Relaxed structures: amorphous SiO2/HfO2 with an oxide layer of 75% Tm and 25% Pa

Each slab has the added oxide between SiO2 below and HfO2 above. Learned potentials melted, quenched and relaxed it. DFT then relaxed only its middle, for up to 12 steps.

A slab (Hf24O110Pa2Si24Tm6), relaxed in r2SCAN:
166
Lattice="10.5 0 0 0 10.5 0 0 0 29" pbc="T T F"
O 3.506 0.895 5.114
O 6.03 0.002 5.242
O 8.492 1.073 5.343
O 0.724 1.404 5.265
O 3.828 8.836 5.553
Si 4.524 10.298 5.778
Si 2.151 1.126 5.997
Si 9.848 1.529 6.122
O 1.508 7.546 6.115
Si 7.138 0.727 6.187
O 4.62 3.964 6.227
O 7.426 4.479 6.171
O 1.972 4.996 6.324
O 9.909 5.659 6.405
O 9.697 3.078 6.529
Si 2.565 8.672 6.598
O 1.912 10.171 6.719
O 6.497 2.115 6.758
Si 6.124 3.7 6.83
Si 0.924 6.165 6.789
O 2.488 2.455 6.893
Si 3.104 3.962 6.894
Si 8.919 4.444 6.877
O 4.598 0.019 7.416
O 9.974 0.565 7.435
O 7.571 10.186 7.371
O 3.237 8.404 8.072
Si 8.942 10.105 8.253
O 6.092 4.233 8.373
O 3.309 4.565 8.359
O 0.801 6.593 8.358
O 8.658 4.427 8.495
O 9.435 8.549 8.488
Si 4.135 9.627 8.7
Si 7.305 4.535 9.359
Si 0.104 7.689 9.352
O 5.584 9.285 9.404
O 8.263 0.089 9.691
O 3.142 10.337 9.757
Si 2.982 4.687 9.935
O 7.284 5.99 9.969
O 1.241 8.557 10.074
Si 6.859 9.683 10.328
O 9.745 6.875 10.43
O 7.153 3.318 10.516
O 1.446 4.467 10.517
O 3.789 3.449 10.627
O 3.707 6.038 10.553
O 7.584 8.347 10.804
Si 2.161 9.66 10.931
Si 8.226 6.871 10.986
O 6.521 0.228 11.476
Tm 8.334 1.518 11.503
O 1.046 0.134 11.564
O 10.162 2.663 11.804
Si 0.816 3.824 11.918
O 5.843 5.054 11.925
Si 6.342 3.557 11.956
Si 4.44 5.935 12.022
O 3.176 9.175 12.087
Si 3.561 3.349 12.248
O 2.073 2.746 12.444
O 8.234 6.246 12.427
O 5.036 2.658 12.541
O 3.496 4.87 12.835
O 4.942 7.172 12.842
O 7.426 2.968 12.981
O 0.497 4.889 13.059
O 8.819 0.345 13.263
Tm 0.477 1.056 13.294
Tm 4.865 9.194 13.386
O 7.124 8.602 13.58
Si 7.623 10.031 14.07
O 6.243 0.396 14.175
Tm 7.173 6.395 14.187
O 2.369 0.711 14.381
Tm 6.001 2.441 14.641
O 3.705 2.989 14.745
O 0.907 2.821 14.845
O 5.89 4.668 15.043
Si 2.362 2.183 15.126
Tm 0.396 4.903 15.149
O 5.819 7.418 15.455
O 0.115 0.011 15.611
O 4.149 9.418 15.559
O 8.114 9.878 15.643
O 8.931 6.344 15.664
O 1.786 7.87 15.705
O 2.387 5.133 15.956
Hf 4.312 4.415 16.247
Pa 2.143 9.798 16.212
Si 9.207 0.29 16.386
O 8.827 1.863 16.477
O 2.441 1.726 16.679
O 5.419 2.514 16.655
Pa 5.375 8.254 17.116
O 0.348 5.785 17.424
O 4.233 6.142 17.396
Hf 2.179 6.685 17.359
Hf 9.265 7.146 17.476
O 0.385 8.325 17.906
O 3.343 8.477 17.929
O 7.451 8.166 17.979
O 9.204 10.415 17.987
O 0.333 3.323 18.084
O 5.531 10.28 18.109
O 7.347 3.478 18.242
O 3.777 3.633 18.171
O 1.982 0.01 18.345
Hf 5.607 2.07 18.541
Hf 9.034 2.16 18.51
Hf 1.988 2.094 18.647
O 8.96 5.947 19.116
O 7.347 1.163 19.332
O 2.159 5.939 19.314
O 3.844 1.308 19.414
O 0.209 1.255 19.491
Hf 0.344 4.797 19.45
O 5.706 5.978 19.53
Hf 0.316 9.732 19.505
Hf 7.306 9.664 19.496
Hf 3.98 4.991 19.643
Hf 3.734 9.819 19.596
Hf 7.315 4.834 19.682
O 1.994 3.512 20.139
O 5.546 3.467 20.135
O 9.141 3.558 20.126
O 5.519 8.854 20.131
O 9.06 8.863 20.138
O 2.043 8.87 20.217
O 0.317 4.731 21.769
O 3.802 4.732 21.77
O 7.306 4.731 21.765
O 0.315 9.983 21.773
O 3.81 9.981 21.777
O 7.314 9.982 21.779
O 0.316 2.205 21.972
O 3.813 2.205 21.97
O 7.318 2.206 21.967
O 0.31 7.457 21.965
O 3.809 7.456 21.971
O 7.311 7.455 21.962
Hf 2.064 3.323 22.258
Hf 5.563 3.321 22.251
Hf 9.067 3.32 22.254
Hf 2.06 8.573 22.258
Hf 5.561 8.573 22.261
Hf 9.062 8.573 22.257
Hf 0.316 0.734 23.361
Hf 3.815 0.736 23.361
Hf 7.316 0.738 23.361
Hf 0.31 5.987 23.355
Hf 3.807 5.983 23.355
Hf 7.309 5.986 23.35
O 2.06 4.693 23.732
O 5.557 4.692 23.72
O 9.06 4.695 23.721
O 2.062 9.942 23.733
O 5.564 9.943 23.734
O 9.069 9.943 23.731
O 2.066 1.885 23.788
O 5.567 1.885 23.781
O 9.065 1.886 23.788
O 2.056 7.136 23.785
O 5.562 7.133 23.783
O 9.057 7.135 23.782

A slab (Hf24O110Pa2Si24Tm6), relaxed in r2SCAN:
166
Lattice="10.5 0 0 0 10.5 0 0 0 29" pbc="T T F"
O 4.682 3.587 5.189
O 3.889 1.062 5.273
O 7.399 4.626 5.301
O 5.248 6.187 5.266
O 4.439 8.883 5.363
O 2.062 2.992 5.626
O 0.279 1.008 5.706
Si 5.783 4.693 5.684
Si 3.622 2.554 5.912
O 9.86 3.636 5.877
O 9.553 6.292 6.035
O 8.658 9.953 5.962
Si 5.192 7.603 6.061
Si 4.602 10.347 6.07
O 6.201 0.14 6.238
Si 0.587 2.57 6.198
Si 8.778 4.847 6.201
O 6.732 8.081 6.338
O 0.325 8.695 6.473
Si 10.162 10.208 6.503
Si 7.301 9.563 6.741
Si 10.303 7.266 7.126
O 5.727 4.439 7.277
O 4.367 7.405 7.431
O 3.867 2.398 7.532
O 4.069 10.345 7.616
O 8.222 4.952 7.748
O 1.017 6.368 7.742
O 0.714 2.523 7.813
O 10.142 0.188 8.057
O 7.586 9.566 8.343
Si 6.739 4.906 8.434
O 9.318 7.638 8.371
Si 4.22 1.172 8.557
Si 10.347 1.604 8.824
Si 4.479 6.776 8.905
O 5.839 1.414 8.962
O 8.695 1.964 9.079
O 3.239 5.724 9.063
O 6.018 6.209 9.074
Si 8.787 8.915 9.188
Si 1.672 6.19 9.253
O 6.833 3.779 9.558
Si 7.135 2.191 9.667
O 3.269 1.111 9.805
O 0.738 5.148 10.048
O 4.334 7.956 9.987
O 1.759 7.565 10.14
O 0.538 1.231 10.182
O 9.07 9.1 10.685
Si 3.08 8.046 11.039
O 7.043 1.876 11.252
Si 3.273 0.633 11.36
O 2.835 9.589 11.42
Si 0.703 4.682 11.628
Si 0.592 1.732 11.741
O 0.011 3.227 11.671
O 4.73 0.867 11.966
O 2.171 1.53 12.106
O 2.213 4.591 12.128
Si 5.83 2.022 12.349
O 3.383 7.123 12.293
O 10.292 5.693 12.501
O 5.143 3.435 12.626
O 10.257 0.771 12.686
Tm 9.753 9.218 12.879
Pa 3.764 5.244 13.432
O 6.422 1.454 13.771
O 8.035 5.404 13.907
Si 9.595 5.865 13.977
O 1.101 9.433 14.024
O 5.52 6.097 14.203
O 9.602 7.484 14.188
O 1.365 2.755 14.273
O 8.168 9.829 14.312
Si 7.649 0.828 14.711
O 8.907 1.816 14.741
O 2.388 6.133 14.915
Pa 0.944 0.996 14.973
Si 6.809 5.552 14.998
O 3.723 3.931 15.063
O 10.231 4.92 15.138
Tm 5.044 2.357 15.571
O 6.69 4.045 15.625
Tm 1.584 7.983 15.584
O 3.221 1.137 15.998
Tm 1.74 4.134 15.961
O 6.81 0.916 16.107
Tm 8.822 3.486 16.07
O 7.216 6.644 16.145
Tm 8.742 8.482 16.147
O 10.408 10.161 16.285
O 0.235 2.377 16.588
O 10.43 7.293 16.568
O 5.189 2.417 17.745
O 2.434 3.056 17.722
O 2.264 8.097 17.664
O 8.466 2.26 17.889
O 8.734 4.901 17.904
O 8.431 10.128 17.924
O 1.574 5.409 17.962
O 5.09 7.638 17.978
Hf 10.15 0.952 18.078
Hf 3.382 1.222 18.14
O 5.029 5.153 18.059
O 8.483 7.514 18.126
O 5.07 10.404 18.081
O 1.591 0.266 18.196
Hf 6.774 1.052 18.262
Hf 10.228 6.339 18.314
Hf 6.714 6.408 18.293
Hf 3.418 6.518 18.422
O 10.492 2.584 19.395
Hf 8.642 3.64 19.53
Hf 5.098 3.694 19.496
Hf 1.713 3.766 19.466
Hf 5.078 9.008 19.55
Hf 1.702 9.125 19.459
O 0.016 7.874 19.57
Hf 8.566 8.936 19.602
O 6.818 2.549 19.723
O 3.445 2.519 19.836
O 6.78 7.811 19.822
O 6.93 5.088 19.899
O 3.344 7.806 19.925
O 10.227 10.357 19.909
O 3.328 5.116 19.97
O 10.337 5.06 19.99
O 3.376 10.342 19.954
O 6.889 10.342 19.971
O 1.613 3.956 21.64
O 5.111 3.955 21.639
O 8.607 3.957 21.642
O 1.622 9.206 21.636
O 5.123 9.205 21.64
O 8.618 9.208 21.636
O 1.615 1.235 21.829
O 5.116 1.234 21.836
O 8.615 1.238 21.833
O 1.616 6.484 21.834
O 5.118 6.485 21.836
O 8.617 6.485 21.834
Hf 3.365 0.121 22.119
Hf 6.866 0.121 22.122
Hf 10.365 0.122 22.115
Hf 3.366 5.372 22.12
Hf 6.865 5.37 22.124
Hf 10.365 5.371 22.122
Hf 1.613 2.707 23.223
Hf 5.112 2.709 23.225
Hf 8.612 2.707 23.226
Hf 1.619 7.959 23.221
Hf 5.12 7.958 23.226
Hf 8.619 7.958 23.223
O 3.36 1.563 23.645
O 10.365 1.56 23.646
O 3.361 4.006 23.597
O 6.856 4.003 23.6
O 10.358 4.003 23.596
O 3.368 6.815 23.645
O 10.37 6.812 23.65
O 3.37 9.257 23.597
O 6.871 9.254 23.599
O 10.368 9.254 23.588
O 6.864 1.56 23.65
O 6.87 6.811 23.651

A slab (Hf24O110Pa2Si24Tm6), relaxed in r2SCAN:
166
Lattice="10.5 0 0 0 10.5 0 0 0 29" pbc="T T F"
O 6.951 3.549 5.08
O 6.337 0.711 5.15
O 8.089 6.135 5.406
O 4.456 2.57 5.451
O 9.718 8.455 5.463
Si 6.037 2.273 5.592
O 7.079 8.586 5.632
O 1.895 8.942 5.614
O 0.237 0.528 5.757
Si 8.378 7.651 5.998
O 2.039 2.406 6.087
Si 7.242 4.876 6.053
O 3.613 6.975 6.142
Si 0.393 9.435 6.056
O 4.548 9.423 6.122
Si 6.135 9.835 6.072
O 5.799 5.492 6.446
Si 3.227 8.515 6.469
O 9.952 2.892 6.578
Si 0.662 1.818 6.663
Si 3.451 2.865 6.706
O 3.433 4.455 6.989
Si 4.321 5.8 7.012
O 6.229 2.314 7.189
O 8.01 4.345 7.397
O 8.595 7.397 7.585
O 6.647 10.227 7.569
O 0.296 9.447 7.669
Si 8.977 3.139 7.861
O 2.76 8.645 8.043
O 3.767 2.085 8.124
Si 6.831 1.205 8.19
O 0.946 1.65 8.274
O 8.358 1.677 8.292
O 4.397 6.359 8.509
Si 1.286 8.733 8.731
O 0.512 7.299 8.907
Si 9.351 7.295 9.018
O 9.928 3.519 9.133
O 5.878 1.246 9.518
Si 0.743 2.666 9.529
Si 4.328 1.757 9.605
O 8.89 5.983 9.827
O 1.896 3.745 9.929
O 8.899 8.577 9.896
Si 4.789 6.355 10.061
O 1.329 9.536 10.127
O 6.264 5.731 10.224
O 3.263 0.754 10.284
O 4.377 3.087 10.529
O 4.783 7.891 10.578
O 0.701 1.605 10.748
Si 7.738 5.352 10.806
Si 1.796 0.387 10.913
O 3.621 5.542 10.869
O 7.894 3.801 11.016
Si 3.126 4.008 10.973
Si 8.546 9.123 11.365
O 8.474 0.209 11.45
O 6.998 8.759 11.822
Si 5.454 8.304 11.996
Tm 8.138 2.101 12.227
O 7.967 6.15 12.232
O 1.898 0.206 12.491
O 2.639 3.66 12.48
O 9.502 8.54 12.573
O 2.061 7.95 12.804
O 4.638 9.393 12.814
O 5.501 6.915 12.874
Pa 0.54 6.789 13.13
O 6.63 1.421 13.542
Si 6.953 6.439 13.468
O 9.379 1.344 13.729
Hf 2.908 9.635 13.776
O 10.114 5.301 13.933
Tm 8.082 10.109 14.024
Si 2.726 3.902 14.1
O 6.671 5.004 14.187
O 2.426 5.478 14.335
O 7.387 7.63 14.475
O 4.303 3.615 14.598
O 3.665 0.684 14.837
O 1.583 3.122 14.931
Hf 5.497 1.425 15.171
O 0.974 7.28 15.172
Tm 0.227 1.356 15.284
Si 5.566 4.517 15.281
O 1.503 9.887 15.341
O 6.44 10.203 15.511
O 3.806 8.614 15.648
O 9.384 10.017 15.687
Tm 5.94 8.204 15.934
O 6.306 3.257 16.046
Tm 0.147 4.823 16.028
O 4.95 5.867 15.956
Tm 2.901 6.703 16.06
O 9.469 2.98 16.173
Hf 0.02 8.615 16.413
O 9.452 6.802 16.464
Hf 3.014 10.246 16.87
O 4.507 1.181 17.063
O 1.315 0.915 17.374
O 2.055 5.215 17.414
Hf 8.104 3.204 17.588
O 1.741 8.432 17.657
O 7.116 5.09 17.77
O 6.844 7.95 17.819
O 9.556 4.775 18.035
O 6.935 1.695 18.161
Hf 8.527 6.745 18.209
O 9.652 8.579 18.324
O 4.42 9.4 18.325
O 9.808 2.453 19.015
Pa 5.182 1.224 19.087
O 4.513 3.675 19.232
Hf 2.886 5.012 19.176
O 4.513 6.362 19.159
O 3.169 1.22 19.26
Hf 1.093 1.444 19.261
Hf 6.035 4.977 19.435
Hf 5.682 8.313 19.418
Hf 0.706 8.169 19.498
O 9.807 6.452 19.791
O 1.568 3.477 19.919
O 7.67 3.685 19.914
Hf 9.804 4.314 19.944
O 1.946 6.602 20.032
O 7.043 6.698 20.036
O 1.285 10.062 20
O 6.507 10.059 19.988
O 0.506 1.415 21.646
O 0.506 4.916 21.647
O 0.507 8.415 21.648
O 5.755 1.416 21.652
O 5.756 4.915 21.653
O 5.757 8.415 21.652
O 3.034 1.411 21.848
O 8.282 1.411 21.848
O 3.034 4.911 21.846
O 8.283 4.912 21.847
O 3.035 8.411 21.844
O 8.284 8.41 21.848
Hf 1.921 3.161 22.131
Hf 7.17 3.161 22.136
Hf 1.921 6.661 22.13
Hf 7.17 6.661 22.136
Hf 1.922 10.161 22.131
Hf 7.171 10.16 22.137
Hf 4.507 1.409 23.237
Hf 9.759 1.41 23.232
Hf 4.506 4.91 23.236
Hf 9.758 4.91 23.233
Hf 4.506 8.409 23.235
Hf 9.759 8.409 23.234
O 0.553 3.162 23.603
O 5.802 3.162 23.61
O 0.554 6.663 23.605
O 5.802 6.663 23.61
O 0.553 10.164 23.604
O 5.802 10.162 23.609
O 3.361 3.161 23.658
O 8.613 3.161 23.658
O 3.361 6.66 23.658
O 8.613 6.66 23.661
O 3.362 10.16 23.659
O 8.614 10.16 23.66

A slab (Hf24O110Pa2Si24Tm6), relaxed in r2SCAN:
166
Lattice="10.5 0 0 0 10.5 0 0 0 29" pbc="T T F"
O 7.549 8.555 5.169
O 10.416 8.448 5.306
O 9.002 6.321 5.35
O 5.518 10.246 5.513
O 6.22 2.295 5.7
Si 8.935 7.883 5.71
O 3.552 1.296 5.81
O 8.865 1.651 5.894
O 2.268 9.375 5.922
O 0.997 1.225 6.039
O 2.024 6.709 5.963
O 0.493 4.634 6.109
Si 5.123 1.172 6.191
O 8.237 4.099 6.16
Si 1.264 8.144 6.209
Si 6.49 9.203 6.248
Si 2.34 0.419 6.444
Si 7.66 2.62 6.412
Si 9.44 5.14 6.378
Si 1.809 5.321 6.829
Si 10.136 1.412 6.864
O 3.163 4.462 7.131
O 5.609 8.139 7.103
O 8.773 8.165 7.318
O 7.305 10.165 7.296
O 9.89 0.076 7.742
O 5.156 1.197 7.828
O 0.75 8.021 7.758
O 10.246 2.674 7.892
O 9.471 5.821 7.856
O 7.465 2.416 8.017
Si 8.641 9.618 8.02
O 2.434 0.303 8.054
O 1.423 5.681 8.382
O 5.323 3.706 8.529
Si 4.047 4.688 8.523
O 4.529 6.225 8.535
Si 0.167 6.698 8.555
Si 5.025 7.752 8.579
Si 6.013 2.256 8.725
O 3.753 8.69 8.996
Si 2.666 9.869 9.352
Si 10.114 2.766 9.541
O 6.282 8.152 9.56
O 8.717 9.441 9.686
O 3.34 4.273 9.886
O 1.135 9.528 9.927
O 8.829 3.54 10.03
O 10.11 1.229 10.126
O 10.423 6.987 10.116
O 0.92 3.467 10.165
O 6.005 1.853 10.252
Si 10.258 10.19 10.482
O 3.34 0.185 10.552
Si 7.267 8.812 10.658
Si 2.171 4.106 10.957
O 6.749 10.153 11.312
O 1.842 5.658 11.444
Si 0.421 6.39 11.569
Si 6.234 1.157 11.714
O 7.819 7.773 11.678
Tm 7.999 3.953 11.844
O 6.168 5.001 11.832
O 9.951 9.887 12.001
Si 3.551 10.401 12.141
O 9.713 5.476 12.175
O 2.522 3.314 12.277
O 4.81 0.888 12.493
O 7.299 2.055 12.472
O 3.782 8.857 12.517
O 0.613 7.529 12.742
O 2.15 0.29 12.92
Tm 8.868 7.131 13.304
Si 5.931 5.22 13.384
Tm 2.946 7.57 13.828
Hf 0.396 9.857 13.804
Tm 2.202 2.225 13.989
O 7.537 5.419 13.952
O 5.051 6.499 13.952
O 5.39 3.918 14.174
O 9.167 8.991 14.72
O 0.439 1.057 14.766
O 1.514 8.73 14.959
O 3.79 1.701 15.222
O 9.369 6.639 15.471
O 9.215 3.132 15.569
O 1.423 3.486 15.623
Hf 8.48 4.856 15.869
O 3.696 7.927 15.939
Hf 5.234 6.756 16.04
Si 8.754 8.077 16.025
Pa 5.035 3.004 16.086
O 3.88 5.203 16.187
O 7.108 7.912 16.164
O 6.715 1.846 16.53
Hf 0.061 2.026 16.542
O 6.607 5.011 16.559
Tm 1.847 8.7 17.138
Pa 2.059 4.752 17.305
O 0.691 0.091 17.535
O 9.26 8.427 17.513
O 3.299 3.102 17.622
O 1.042 6.756 17.711
O 8.996 5.087 17.814
O 9.145 1.76 18.045
O 0.68 3.318 18.046
O 5.45 6.842 18.078
O 5.604 10.439 18.135
O 5.649 3.357 18.274
Tm 6.935 8.648 18.433
Hf 7.03 1.573 18.472
Hf 6.952 5.107 18.66
O 3.193 8.635 18.944
O 3.119 5.181 19.23
Hf 9.92 6.854 19.168
O 8.02 10.338 19.172
Hf 10.006 10.477 19.221
O 7.905 6.848 19.283
O 7.799 3.418 19.444
Hf 9.777 3.352 19.535
O 3.125 1.451 19.609
Hf 4.12 3.161 19.587
Hf 4.273 10.356 19.608
Hf 4.188 6.922 19.659
O 0.163 8.621 19.88
O 0.141 5.161 20.023
O 0.174 1.626 20.131
O 5.626 1.615 20.108
O 5.553 5.232 20.132
O 5.514 8.565 20.121
O 4.331 3.378 21.73
O 9.583 3.381 21.72
O 4.332 6.875 21.729
O 9.583 6.874 21.72
O 4.336 10.375 21.728
O 9.587 10.373 21.72
O 1.611 3.37 21.922
O 6.858 3.374 21.925
O 1.611 6.87 21.924
O 6.86 6.872 21.925
O 1.613 10.37 21.919
O 6.861 10.373 21.921
Hf 0.501 1.619 22.204
Hf 5.748 1.622 22.213
Hf 0.497 5.12 22.207
Hf 5.746 5.124 22.215
Hf 0.5 8.619 22.204
Hf 5.749 8.623 22.213
Hf 3.081 3.369 23.314
Hf 8.336 3.373 23.307
Hf 3.083 6.869 23.314
Hf 8.337 6.871 23.308
Hf 3.083 10.369 23.311
Hf 8.337 10.371 23.305
O 1.936 1.618 23.735
O 4.379 1.623 23.685
O 7.191 1.622 23.735
O 9.631 1.625 23.674
O 1.935 5.117 23.737
O 4.376 5.124 23.688
O 7.189 5.122 23.738
O 9.629 5.125 23.681
O 1.936 8.621 23.735
O 4.378 8.622 23.685
O 7.19 8.624 23.736
O 9.631 8.621 23.676

A slab (Hf24O110Pa2Si24Tm6), relaxed in r2SCAN:
166
Lattice="10.5 0 0 0 10.5 0 0 0 29" pbc="T T F"
O 5.884 4.93 5.167
O 6.747 2.186 5.253
O 7.482 9.965 5.32
O 4.007 6.961 5.452
O 6.456 7.503 5.465
O 4.28 2.982 5.616
O 2.395 1.121 5.736
O 2.08 8.963 5.66
Si 5.82 3.424 5.823
O 1.711 3.65 5.819
O 1.597 6.34 5.789
Si 5.43 6.338 5.895
Si 7.099 0.85 6.12
Si 2.645 7.499 6.141
Si 7.484 8.54 6.131
O 9.919 5.189 6.239
O 8.898 7.745 6.178
Si 2.865 2.581 6.256
Si 1.023 4.974 6.431
Si 1.762 10.338 6.49
O 0.201 0.15 6.82
O 5.765 0.5 7.02
O 8.332 1.097 7.14
Si 9.241 6.435 7.068
O 6.34 3.605 7.364
O 5.428 6.012 7.51
O 2.886 7.628 7.746
O 7.07 8.876 7.679
O 7.943 5.783 7.76
O 3.097 2.569 7.856
O 2.472 10.2 7.934
Si 9.657 0.679 7.95
O 1.308 4.886 8.033
Si 6.574 5.019 8.147
O 10.321 6.966 8.19
Si 6.027 9.979 8.27
O 10.076 2.051 8.744
Si 3.154 8.936 8.668
O 4.735 9.194 8.798
O 9.459 9.958 8.979
Si 0.509 5.812 9.1
Si 3.278 2.451 9.449
O 6.616 0.239 9.563
O 6.576 4.901 9.731
O 4.305 1.293 9.905
O 9.794 5.038 9.867
O 1.854 2.115 10.125
Si 0.273 1.997 10.236
O 3.725 3.841 10.172
O 1.534 6.405 10.164
O 2.587 8.792 10.157
Si 9.691 9.767 10.572
Si 5.74 1.059 10.664
O 6.465 2.503 10.778
Si 1.56 7.826 10.931
O 0.092 8.474 10.911
O 0.003 0.614 11.007
Si 6.582 4.057 11.094
O 10.399 3.124 11.391
Si 9.586 4.581 11.409
O 8.358 9.642 11.412
Si 3.877 4.003 11.8
O 8.027 4.198 11.858
O 5.374 4.61 12.021
O 5.71 0.408 12.14
O 2.673 4.959 12.379
O 2.05 7.577 12.428
O 3.695 2.57 12.531
O 10.058 5.587 12.504
Tm 1.565 2.64 13.286
Si 2.418 6.292 13.347
Pa 7.567 9.811 13.387
O 8.698 1.323 13.546
O 7.86 7.809 13.541
O 3.867 6.595 14
Tm 4.816 1.288 14.146
O 1.307 0.832 14.228
Tm 9.509 6.738 14.243
Hf 8.143 3.17 14.338
O 6.141 2.99 14.356
O 1.23 6.132 14.431
O 10.426 3.121 14.599
O 6.152 10.285 14.723
O 2.67 3.571 14.851
O 9.208 9.635 15.098
Hf 10.094 0.967 15.157
O 8.531 5.038 15.168
Si 4.252 6.843 15.576
Tm 4.657 4.014 15.706
O 8.399 2.137 15.942
Tm 1.157 4.51 15.892
O 5.628 6.07 15.909
O 3.865 8.355 16.004
O 4.273 1.858 16.185
O 3.218 5.747 16.321
O 9.643 7.053 16.503
Tm 8.741 9.152 17.199
O 10.075 0.661 17.266
Pa 8.46 5.584 17.403
O 9.902 3.835 17.5
O 2.12 0.307 17.669
O 7.227 3.775 17.724
O 1.996 3.937 17.84
O 7.398 7.444 17.784
Hf 3.174 8.989 17.769
O 7.498 0.347 17.857
O 4.482 3.901 17.867
O 1.902 7.304 17.881
Hf 3.542 1.846 18.044
Hf 8.592 2.096 17.959
O 4.546 10.405 18.32
Hf 3.355 5.654 18.389
O 4.396 7.578 18.542
O 10.063 9.063 18.936
O 10.039 5.752 19.111
Hf 0.746 0.376 19.162
Hf 5.958 3.823 19.347
Hf 0.625 3.862 19.278
Hf 6.185 0.387 19.351
O 10.055 2.081 19.429
Hf 6.158 7.218 19.387
Hf 0.652 7.429 19.382
O 4.907 2.06 19.509
O 2.075 2.041 19.702
O 4.866 5.511 19.726
O 7.363 5.543 19.711
O 7.387 2.132 19.774
O 2.044 9.141 19.769
O 1.986 5.561 19.871
O 6.954 9.058 19.868
O 0.882 0.341 21.456
O 6.133 0.338 21.458
O 0.878 3.828 21.466
O 6.129 3.828 21.46
O 0.88 7.327 21.455
O 6.131 7.328 21.453
O 3.407 0.331 21.646
O 3.403 7.325 21.644
O 8.657 0.335 21.654
O 3.403 3.827 21.66
O 8.654 3.832 21.663
O 8.654 7.333 21.651
Hf 2.287 2.078 21.946
Hf 7.538 2.082 21.948
Hf 2.286 5.575 21.945
Hf 7.539 5.581 21.942
Hf 2.291 9.079 21.933
Hf 7.541 9.083 21.941
Hf 4.873 0.328 23.037
Hf 10.126 0.332 23.04
Hf 4.874 3.826 23.043
Hf 10.122 3.83 23.049
Hf 4.871 7.326 23.032
Hf 10.123 7.331 23.038
O 0.914 2.078 23.419
O 6.162 2.08 23.417
O 0.913 5.583 23.416
O 6.162 5.58 23.409
O 0.914 9.083 23.4
O 6.162 9.079 23.404
O 3.723 2.074 23.472
O 8.975 2.081 23.476
O 3.724 5.581 23.468
O 8.973 5.586 23.471
O 3.724 9.076 23.458
O 8.975 9.082 23.469
